Relaxed structures: Fm-3m ScS(100) on Fm-3m TaC(100)

4 cells of ScS(100) on 5 of TaC(100), with [01-1] along [01-3]; the film is strained by −4.3% and −4.3% in the plane and +1.0% along its normal. The learned potential PET-MAD placed the film on the substrate, for up to three pairs of terminations. DFT then relaxed up to 6 Å on each side of the interface, with the rest of the substrate held and the rest of the film rigid, and the same atoms of each slab alone.

The interface (30 C, 20 S, 20 Sc and 30 Ta atoms), relaxed in r2SCAN+rVV10:
100
Lattice="3.1504 6.3008 0 -6.3008 3.1504 0 0 0 38.4" pbc="T T F"
C -6.297 3.153 6.675
C -3.147 3.153 6.675
C 0.004 3.153 6.675
C -3.147 6.303 6.675
C 0.004 6.303 6.675
Ta -1.571 1.579 6.897
Ta -4.721 4.73 6.897
Ta -1.571 4.73 6.897
Ta 1.579 4.73 6.897
Ta -1.571 7.88 6.897
Ta 0 0 9.034
C -1.575 1.576 8.956
Ta -3.15 3.15 9.034
Ta 0 3.15 9.034
C -4.725 4.726 8.956
C -1.575 4.726 8.956
C 1.576 4.726 8.956
Ta -3.15 6.301 9.034
Ta 0 6.301 9.034
C -1.574 7.876 8.956
C 0 0 11.206
Ta -1.575 1.575 11.206
C -3.15 3.15 11.206
C 0 3.15 11.206
Ta -4.726 4.726 11.206
Ta -1.575 4.726 11.206
Ta 1.575 4.726 11.206
C -3.15 6.301 11.206
C 0 6.301 11.206
Ta -1.575 7.876 11.206
C -1.575 1.575 13.417
Ta 0.005 3.15 13.441
Ta -3.15 3.155 13.44
C -4.726 4.725 13.422
C -1.575 4.725 13.422
C 1.575 4.726 13.422
Ta -3.151 6.301 13.442
Ta -0.005 6.301 13.441
C -1.575 7.877 13.422
Ta -3.151 9.446 13.441
Ta -1.575 1.576 15.635
C -3.145 3.149 15.648
C -0.002 3.145 15.648
Ta -4.711 4.707 15.631
Ta -1.557 4.74 15.63
Ta 1.556 4.711 15.631
C 0.002 6.306 15.648
C 3.145 6.303 15.649
Ta -1.59 7.895 15.63
C -3.151 6.301 15.677
Ta 0.024 3.1 17.729
Ta -3.1 3.174 17.729
Ta 3.1 6.277 17.73
Ta -0.024 6.351 17.729
Ta -3.15 6.301 17.77
C -1.575 1.575 17.989
C -4.711 4.678 18.021
C -1.528 4.74 18.02
C 1.528 4.711 18.022
C -1.59 7.923 18.02
Sc -4.72 3.158 20.227
Sc 0.007 4.729 20.227
Sc -1.571 1.583 20.26
S 0.75 2.374 21.149
S -2.362 3.901 21.149
S 2.374 5.564 21.147
S -0.738 7.089 21.147
Sc -3.144 6.308 21.247
S -4.719 3.157 23.68
S 0.006 4.732 23.68
S -1.569 1.582 23.78
Sc 0.794 2.369 23.781
Sc -2.357 3.944 23.781
Sc 2.369 5.52 23.781
S -3.144 6.307 23.776
Sc -0.781 7.094 23.781
Sc -1.569 1.582 26.376
S 0.794 2.369 26.376
Sc -4.719 3.157 26.376
S -2.356 3.945 26.376
Sc 0.006 4.732 26.376
S 2.369 5.52 26.376
Sc -3.144 6.307 26.376
S -0.781 7.095 26.376
S -1.57 1.576 28.926
S -4.721 3.151 28.926
S 0.005 4.726 28.926
S -3.146 6.301 28.926
Sc 0.793 2.363 29.071
Sc -2.357 3.938 29.071
Sc 2.369 5.514 29.071
Sc -0.782 7.089 29.071
Sc -1.572 1.576 31.397
Sc -4.723 3.151 31.397
Sc 0.003 4.726 31.397
Sc -3.147 6.302 31.397
S 0.79 2.364 31.805
S -2.36 3.939 31.805
S 2.366 5.514 31.805
S -0.785 7.089 31.805

The strained slab of Fm-3m ScS(100) alone (20 S and 20 Sc atoms), relaxed in r2SCAN+rVV10:
40
Lattice="3.1504 6.3008 0 -6.3008 3.1504 0 0 0 24" pbc="T T F"
S 0.794 2.369 6.561
S -2.356 3.944 6.561
S 2.369 5.519 6.561
S -0.781 7.094 6.561
Sc -1.569 1.581 7.011
Sc -4.719 3.156 7.011
Sc 0.007 4.732 7.011
Sc -3.144 6.307 7.011
Sc 0.795 2.369 9.31
Sc -2.355 3.945 9.31
Sc 2.371 5.52 9.31
Sc -0.78 7.095 9.31
S -1.567 1.582 9.457
S -4.718 3.157 9.457
S 0.008 4.732 9.457
S -3.142 6.308 9.457
Sc -1.567 1.585 12.004
S 0.796 2.373 12.004
Sc -4.717 3.16 12.004
S -2.354 3.948 12.004
Sc 0.009 4.736 12.004
S 2.372 5.523 12.004
Sc -3.142 6.311 12.004
S -0.779 7.098 12.004
S -1.568 1.579 14.555
S -4.719 3.155 14.555
S 0.007 4.73 14.555
S -3.143 6.305 14.555
Sc 0.796 2.367 14.699
Sc -2.355 3.942 14.699
Sc 2.371 5.517 14.699
Sc -0.78 7.092 14.699
Sc -1.57 1.58 17.025
Sc -4.72 3.155 17.025
Sc 0.005 4.73 17.025
Sc -3.145 6.305 17.025
S 0.793 2.367 17.434
S -2.358 3.942 17.434
S 2.368 5.518 17.434
S -0.782 7.093 17.434
